Relaxed structures: Fd-3m ScNi2(111) on Pa-3 CuS2(100)

5 cells of ScNi2(111) on 3 of CuS2(100), with [1-21] along [011]; the film is strained by +1.1% and −2.7% in the plane and +0.7% along its normal. The learned potential PET-MAD placed the film on the substrate, for up to three pairs of terminations. DFT then relaxed up to 6 Å on each side of the interface, with the rest of the substrate held and the rest of the film rigid, and the same atoms of each slab alone.

The interface (24 Cu, 60 Ni, 48 S and 30 Sc atoms), relaxed in r2SCAN+rVV10:
162
Lattice="5.7607 5.7607 0 -11.5214 5.7607 0 0 0 35.84" pbc="T T F"
S -0.616 0.732 6.687
S -2.267 3.613 6.689
S 3.494 3.613 6.689
S -6.376 6.493 6.687
S -0.616 6.493 6.687
S -2.267 9.374 6.689
Cu -5.872 2.946 7.482
Cu -0.112 2.946 7.482
Cu -8.539 5.828 7.483
Cu -2.778 5.828 7.483
Cu 2.983 5.828 7.483
Cu -5.872 8.707 7.482
S -3.48 2.369 7.755
S 2.281 2.369 7.755
S -5.165 5.249 7.755
S 0.596 5.249 7.755
S -3.48 8.13 7.755
S -5.165 11.009 7.755
S -0.605 2.273 9.662
S -8.037 5.155 9.663
S -2.277 5.155 9.663
S 3.484 5.155 9.663
S -6.365 8.034 9.662
S -0.605 8.034 9.662
Cu -2.908 2.876 10.164
Cu 2.853 2.876 10.164
Cu -11.496 5.757 10.164
Cu -5.736 5.757 10.164
Cu 0.025 5.757 10.164
Cu -2.908 8.636 10.164
S -5.172 3.47 10.786
S 0.588 3.47 10.786
S -9.229 6.351 10.788
S -3.468 6.351 10.788
S 2.293 6.351 10.788
S -5.172 9.23 10.786
S -0.616 0.539 12.418
S -2.325 3.47 12.447
S 3.459 3.488 12.446
S -6.358 6.361 12.481
S -0.564 6.383 12.52
S -2.271 9.181 12.462
Cu 0 2.958 12.991
Cu -8.656 5.762 13.041
Cu -5.736 2.904 13.104
Cu -2.904 5.755 13.089
Cu 2.885 5.774 13.125
Cu -5.769 8.656 13.159
S 2.251 2.279 13.558
S -5.178 10.917 13.604
S -3.455 2.279 13.666
S -5.222 5.177 13.686
S 0.6 5.212 13.71
S -3.436 8.017 13.67
S -0.398 2.457 15.211
S -8.209 5.194 15.325
S -2.598 5.194 15.428
Cu -8.45 8.753 15.447
Cu -0.328 0.257 15.484
S -6.196 8.191 15.522
Cu -2.444 8.702 15.583
Cu -2.575 2.931 15.696
S 3.308 5.273 15.739
Cu -6.099 5.917 15.668
Cu -0.429 5.87 15.657
S -0.217 8.111 15.752
Sc -6.872 9.721 17.296
Sc -0.062 2.363 17.518
S -10.686 5.643 17.475
Sc -8.218 4.874 17.64
Sc -3.165 5.591 17.683
S -2.721 2.192 17.849
S 2.45 2.813 17.822
S -0.025 4.97 17.785
S -3.132 8.169 17.786
S -5.711 5.504 17.868
Sc 0.507 7.42 17.916
Ni 1.593 4.331 19.333
Ni -1.752 7.887 19.439
Ni -3.054 3.417 19.531
Ni -6.452 6.71 19.493
Ni -5.433 11.298 19.499
Sc 3.478 6.324 19.841
Sc -4.558 8.626 19.879
Sc -5.621 4.136 19.989
Sc -1.026 5.204 20.04
Sc -9.083 7.441 19.986
Ni 0.026 1.141 21.425
Ni 0.638 3.446 21.442
Ni 2.921 4.014 21.399
Ni -9.758 5.152 21.426
Ni 1.242 5.754 21.369
Ni -2.814 6.924 21.435
Ni -0.483 7.497 21.379
Ni -6.873 8.062 21.423
Ni -2.233 9.216 21.425
Ni -6.309 10.353 21.444
Ni -3.964 2.314 21.455
Ni -1.686 2.898 21.47
Ni -3.406 4.647 21.48
Ni -7.44 5.752 21.457
Ni -5.143 6.38 21.495
Sc 3.499 6.319 22.844
Sc -5.712 4.01 22.928
Sc -1.099 5.171 22.944
Sc -9.184 7.465 22.918
Sc -4.561 8.63 22.874
Ni -0.336 2.471 23.391
Ni -8.42 4.768 23.393
Ni -3.805 5.939 23.418
Ni 0.796 7.054 23.386
Ni -7.283 9.371 23.398
Sc -3.047 3.215 23.88
Sc 1.581 4.388 23.856
Sc -6.506 6.696 23.878
Sc -1.896 7.837 23.859
Sc -5.371 11.279 23.865
Ni -1.323 1.497 25.362
Ni 0.974 2.071 25.362
Ni -0.75 3.793 25.364
Ni -7.091 4.375 25.362
Ni 3.858 4.945 25.364
Ni -4.779 4.953 25.362
Ni -2.483 5.527 25.362
Ni -8.815 6.097 25.364
Ni -0.171 6.105 25.362
Ni 2.126 6.679 25.362
Ni -4.207 7.249 25.364
Ni -8.236 8.41 25.362
Ni 0.402 8.401 25.364
Ni -5.939 8.984 25.362
Ni -3.627 9.562 25.362
Sc -3.059 3.218 26.871
Sc 1.549 4.37 26.871
Sc -6.516 6.674 26.871
Sc -1.907 7.826 26.871
Sc -5.364 11.283 26.871
Ni -5.754 3.981 27.302
Ni -1.146 5.133 27.302
Ni 3.463 6.285 27.302
Ni -9.211 7.437 27.302
Ni -4.602 8.589 27.302
Sc -0.391 2.43 28.054
Sc -8.456 4.734 28.054
Sc -3.848 5.886 28.054
Sc 0.761 7.038 28.054
Sc -7.304 9.342 28.054
Ni -2.703 1.871 29.194
Ni 1.906 3.023 29.194
Ni -4.406 3.574 29.192
Ni -2.127 4.148 29.189
Ni 0.203 4.726 29.192
Ni -6.159 5.327 29.194
Ni 2.481 5.3 29.189
Ni 4.811 5.878 29.192
Ni -10.192 6.452 29.189
Ni -1.551 6.479 29.194
Ni -7.862 7.03 29.192
Ni -5.584 7.604 29.189
Ni -3.254 8.182 29.192
Ni -0.975 8.756 29.189
Ni -5.007 9.936 29.194

The strained slab of Fd-3m ScNi2(111) alone (60 Ni and 30 Sc atoms), relaxed in r2SCAN+rVV10:
90
Lattice="5.7607 5.7607 0 -11.5214 5.7607 0 0 0 24" pbc="T T F"
Sc -0.299 2.513 6.812
Sc -8.364 4.82 6.812
Sc -3.754 5.97 6.812
Sc 0.853 7.123 6.813
Sc -7.212 9.427 6.812
Ni -3.015 3.251 7.371
Ni 1.593 4.402 7.371
Ni -11.08 5.555 7.371
Ni -6.473 6.707 7.371
Ni -1.863 7.859 7.371
Sc -5.712 4.014 7.973
Sc -1.102 5.165 7.974
Sc 3.506 6.317 7.974
Sc -9.168 7.47 7.974
Sc -4.559 8.622 7.973
Ni 0.035 1.13 9.334
Ni -4 2.268 9.325
Ni -1.681 2.846 9.334
Ni 0.608 3.42 9.326
Ni 2.927 3.998 9.334
Ni -3.422 4.587 9.334
Ni -9.746 5.151 9.333
Ni -7.457 5.724 9.326
Ni 1.187 5.739 9.334
Ni -5.138 6.303 9.333
Ni -2.848 6.876 9.326
Ni -0.529 7.455 9.333
Ni -6.878 8.043 9.334
Ni -2.27 9.195 9.333
Ni -6.305 10.333 9.326
Sc -5.727 3.995 10.872
Sc -1.119 5.148 10.872
Sc 3.49 6.299 10.873
Sc -9.183 7.452 10.872
Sc -4.576 8.604 10.872
Ni -0.356 2.453 11.332
Ni -8.421 4.757 11.331
Ni -3.813 5.91 11.331
Ni 0.796 7.062 11.332
Ni -7.269 9.366 11.332
Sc -3.057 3.209 11.815
Sc 1.55 4.361 11.815
Sc -6.514 6.665 11.815
Sc -1.907 7.819 11.815
Sc -5.362 11.275 11.815
Ni -1.329 1.478 13.3
Ni 0.968 2.052 13.3
Ni -0.756 3.774 13.302
Ni -7.097 4.356 13.3
Ni -4.785 4.935 13.3
Ni 3.852 4.926 13.302
Ni -2.489 5.508 13.3
Ni -8.821 6.078 13.302
Ni -0.177 6.087 13.3
Ni 2.12 6.661 13.3
Ni -4.213 7.231 13.302
Ni -8.242 8.391 13.3
Ni 0.396 8.383 13.302
Ni -5.945 8.965 13.3
Ni -3.633 9.543 13.3
Sc -3.065 3.199 14.809
Sc 1.543 4.351 14.809
Sc -6.522 6.656 14.809
Sc -1.913 7.808 14.809
Sc -5.37 11.264 14.809
Ni -5.76 3.962 15.239
Ni -1.152 5.114 15.239
Ni 3.457 6.266 15.239
Ni -9.217 7.419 15.239
Ni -4.608 8.571 15.239
Sc -0.397 2.411 15.992
Sc -8.462 4.715 15.992
Sc -3.853 5.867 15.992
Sc 0.755 7.019 15.992
Sc -7.31 9.324 15.992
Ni -2.709 1.852 17.132
Ni 1.9 3.004 17.132
Ni -4.412 3.555 17.13
Ni -2.133 4.129 17.127
Ni 0.197 4.707 17.13
Ni -6.165 5.309 17.132
Ni 2.475 5.281 17.127
Ni 4.805 5.859 17.13
Ni -10.198 6.434 17.127
Ni -1.557 6.461 17.132
Ni -7.868 7.011 17.13
Ni -5.59 7.586 17.127
Ni -3.26 8.164 17.13
Ni -0.981 8.738 17.127
Ni -5.013 9.917 17.132

The interface (24 Cu, 60 Ni, 48 S and 30 Sc atoms), relaxed in r2SCAN+rVV10:
162
Lattice="5.7607 5.7607 0 -11.5214 5.7607 0 0 0 35.84" pbc="T T F"
S -0.616 0.732 6.592
S -2.267 3.613 6.594
S 3.494 3.613 6.594
S -6.376 6.493 6.592
S -0.616 6.493 6.592
S -2.267 9.374 6.594
Cu -5.872 2.946 7.387
Cu -0.112 2.946 7.387
Cu -8.539 5.828 7.388
Cu -2.778 5.828 7.388
Cu 2.983 5.828 7.388
Cu -5.872 8.707 7.387
S -3.48 2.369 7.66
S 2.281 2.369 7.66
S -5.165 5.249 7.66
S 0.596 5.249 7.66
S -3.48 8.13 7.66
S -5.165 11.009 7.66
S -0.605 2.273 9.567
S -8.037 5.155 9.568
S -2.277 5.155 9.568
S 3.484 5.155 9.568
S -6.365 8.034 9.567
S -0.605 8.034 9.567
Cu -2.908 2.876 10.069
Cu 2.853 2.876 10.069
Cu -11.496 5.757 10.069
Cu -5.736 5.757 10.069
Cu 0.025 5.757 10.069
Cu -2.908 8.636 10.069
S -5.172 3.47 10.691
S 0.588 3.47 10.691
S -9.229 6.351 10.693
S -3.468 6.351 10.693
S 2.293 6.351 10.693
S -5.172 9.23 10.691
S -6.362 6.354 12.326
S -0.554 0.637 12.447
S -2.257 3.434 12.43
S 3.415 3.459 12.404
S -0.625 6.297 12.39
S -2.265 9.276 12.356
Cu 0.024 2.892 12.928
Cu -0.01 8.634 12.949
Cu -5.74 8.731 12.918
Cu 2.851 5.75 13.024
Cu -2.861 5.766 12.991
Cu -8.58 5.78 13.069
S -5.14 5.198 13.474
S -3.438 8.072 13.498
S -3.482 2.281 13.553
S 0.519 5.106 13.587
S -9.236 8.011 13.634
S -5.118 10.993 13.638
S -6.042 8.216 15.141
S 3.115 5.112 15.338
S -0.311 8.1 15.349
S -2.617 5.386 15.404
Cu -2.579 8.732 15.425
Cu -4.041 3.509 15.483
Cu 5.288 5.812 15.47
Cu -5.854 6.007 15.489
Cu -0.303 5.864 15.596
Cu -8.241 8.618 15.619
S -7.983 5.184 15.653
S -0.848 2.278 15.952
Sc -6.536 3.882 17.262
Sc -1.812 4.142 17.274
Sc 3.222 6.402 17.361
Sc -5.692 8.501 17.466
Sc 0.851 2.057 17.734
S 0.609 4.923 17.744
S -8.172 7.591 17.731
S -3.922 2.763 17.769
S -5.118 5.995 17.789
S -2.943 8.421 17.809
S -5.925 11.058 17.764
Ni -3.914 7.255 19.41
Ni -0.374 3.781 19.539
Ni 1.924 4.462 19.506
Ni -4.413 4.902 19.537
Ni 0.082 6.137 19.527
Ni -8.538 6.211 19.514
Ni -6.248 6.701 19.549
Ni -1.6 7.876 19.532
Ni -0.932 1.522 19.635
Ni -5.074 2.644 19.611
Ni -2.71 3.152 19.591
Ni 4.223 5.012 19.553
Ni -7.92 8.515 19.631
Ni -3.302 9.653 19.552
Ni -10.756 5.589 19.68
Sc -6.769 4.401 20.82
Sc -2.17 5.537 20.755
Sc 2.446 6.675 20.832
Sc -5.572 8.983 20.867
Sc 1.356 2.129 20.953
Ni -1.366 2.895 21.496
Ni 3.227 4.077 21.509
Ni -9.398 5.181 21.521
Ni -4.833 6.313 21.455
Ni -0.283 7.457 21.49
Sc -2.917 8.208 21.945
Sc -4.091 3.6 21.992
Sc 0.503 4.816 21.966
Sc 5.154 5.912 21.995
Sc -7.524 7.073 21.985
Ni -2.365 1.875 23.433
Ni -5.822 5.328 23.431
Ni -3.509 5.909 23.439
Ni -5.237 7.641 23.442
Ni -4.66 9.939 23.442
Ni -0.045 2.455 23.457
Ni 2.248 3.038 23.451
Ni -1.781 4.182 23.469
Ni -8.105 4.749 23.47
Ni 2.81 5.351 23.475
Ni -9.835 6.49 23.481
Ni -1.221 6.478 23.453
Ni 1.092 7.065 23.451
Ni -0.636 8.794 23.459
Ni -6.964 9.378 23.453
Sc -4.088 3.61 24.951
Sc 0.521 4.763 24.951
Sc 5.129 5.915 24.951
Sc -7.544 7.067 24.951
Sc -2.936 8.219 24.951
Ni 1.276 2.064 25.421
Ni -6.789 4.368 25.421
Ni -2.18 5.52 25.421
Ni 2.428 6.672 25.421
Ni -5.637 8.976 25.421
Sc -1.425 2.817 25.934
Sc 3.184 3.97 25.934
Sc -9.489 5.122 25.934
Sc -4.881 6.274 25.934
Sc -0.272 7.426 25.934
Ni 0.306 1.092 27.378
Ni -3.731 2.245 27.372
Ni 0.877 3.397 27.372
Ni -5.458 3.97 27.376
Ni -3.151 4.549 27.378
Ni -0.849 5.122 27.376
Ni -7.188 5.701 27.372
Ni 1.458 5.701 27.378
Ni 3.76 6.274 27.376
Ni -2.579 6.853 27.372
Ni -8.914 7.426 27.376
Ni -6.607 8.005 27.378
Ni -4.305 8.579 27.376
Ni -1.998 9.157 27.378
Ni -6.036 10.31 27.372
Sc -1.431 2.809 28.9
Sc 3.178 3.961 28.9
Sc -9.496 5.113 28.9
Sc -4.888 6.265 28.9
Sc -0.279 7.417 28.9
Ni -4.13 3.566 29.265
Ni 0.479 4.718 29.265
Ni 5.087 5.87 29.265
Ni -7.586 7.023 29.265
Ni -2.978 8.175 29.265

The strained slab of Fd-3m ScNi2(111) alone (60 Ni and 30 Sc atoms), relaxed in r2SCAN+rVV10:
90
Lattice="5.7607 5.7607 0 -11.5214 5.7607 0 0 0 25.6" pbc="T T F"
Sc 1.335 2.115 7.274
Sc -6.73 4.419 7.274
Sc -2.121 5.572 7.274
Sc 2.488 6.724 7.274
Sc -5.577 9.028 7.274
Ni -0.962 1.525 8.592
Ni -4.992 2.705 8.585
Ni -2.716 3.273 8.589
Ni -0.383 3.858 8.585
Ni 1.893 4.425 8.589
Ni -4.418 4.982 8.592
Ni 4.225 5.01 8.585
Ni -10.781 5.577 8.589
Ni 0.19 6.134 8.592
Ni -8.448 6.162 8.585
Ni -6.172 6.729 8.589
Ni -3.84 7.314 8.585
Ni -1.564 7.881 8.589
Ni -7.875 8.438 8.592
Ni -3.266 9.59 8.592
Sc 1.331 2.112 10.106
Sc -6.734 4.417 10.106
Sc -2.125 5.569 10.106
Sc 2.483 6.721 10.106
Sc -5.581 9.025 10.106
Ni -1.365 2.875 10.527
Ni 3.244 4.027 10.527
Ni -9.43 5.18 10.527
Ni -4.821 6.332 10.527
Ni -0.212 7.484 10.527
Sc -4.065 3.631 11.061
Sc 0.544 4.783 11.061
Sc 5.152 5.935 11.061
Sc -7.521 7.087 11.061
Sc -2.913 8.239 11.061
Ni -2.336 1.902 12.525
Ni -0.037 2.478 12.524
Ni 2.273 3.054 12.525
Ni -1.761 4.201 12.525
Ni -8.102 4.782 12.524
Ni -5.792 5.359 12.525
Ni 2.848 5.353 12.525
Ni -3.493 5.935 12.524
Ni -9.826 6.505 12.525
Ni -1.183 6.511 12.525
Ni 1.115 7.087 12.524
Ni -5.217 7.657 12.525
Ni -0.609 8.809 12.525
Ni -6.95 9.391 12.524
Ni -4.64 9.967 12.525
Sc -4.068 3.626 14.024
Sc 0.541 4.778 14.024
Sc 5.149 5.93 14.024
Sc -7.524 7.082 14.024
Sc -2.916 8.235 14.024
Ni 1.296 2.079 14.495
Ni -6.769 4.383 14.495
Ni -2.16 5.536 14.495
Ni 2.448 6.688 14.495
Ni -5.617 8.992 14.495
Sc -1.405 2.833 15.007
Sc 3.204 3.985 15.007
Sc -9.47 5.137 15.007
Sc -4.861 6.289 15.007
Sc -0.253 7.441 15.007
Ni -3.712 2.26 16.445
Ni 0.897 3.412 16.445
Ni -5.438 3.985 16.45
Ni -0.829 5.138 16.45
Ni -7.168 5.717 16.445
Ni 3.779 6.29 16.45
Ni -2.559 6.869 16.445
Ni -8.894 7.442 16.45
Ni -4.286 8.594 16.45
Ni -6.016 10.325 16.445
Ni 0.326 1.108 16.452
Ni -3.131 4.564 16.452
Ni 1.478 5.716 16.452
Ni -6.587 8.021 16.452
Ni -1.979 9.173 16.452
Sc -1.411 2.824 17.973
Sc 3.197 3.976 17.973
Sc -9.476 5.128 17.973
Sc -4.868 6.281 17.973
Sc -0.259 7.433 17.973
Ni -4.11 3.582 18.338
Ni 0.499 4.734 18.338
Ni 5.107 5.886 18.338
Ni -7.566 7.038 18.338
Ni -2.958 8.19 18.338
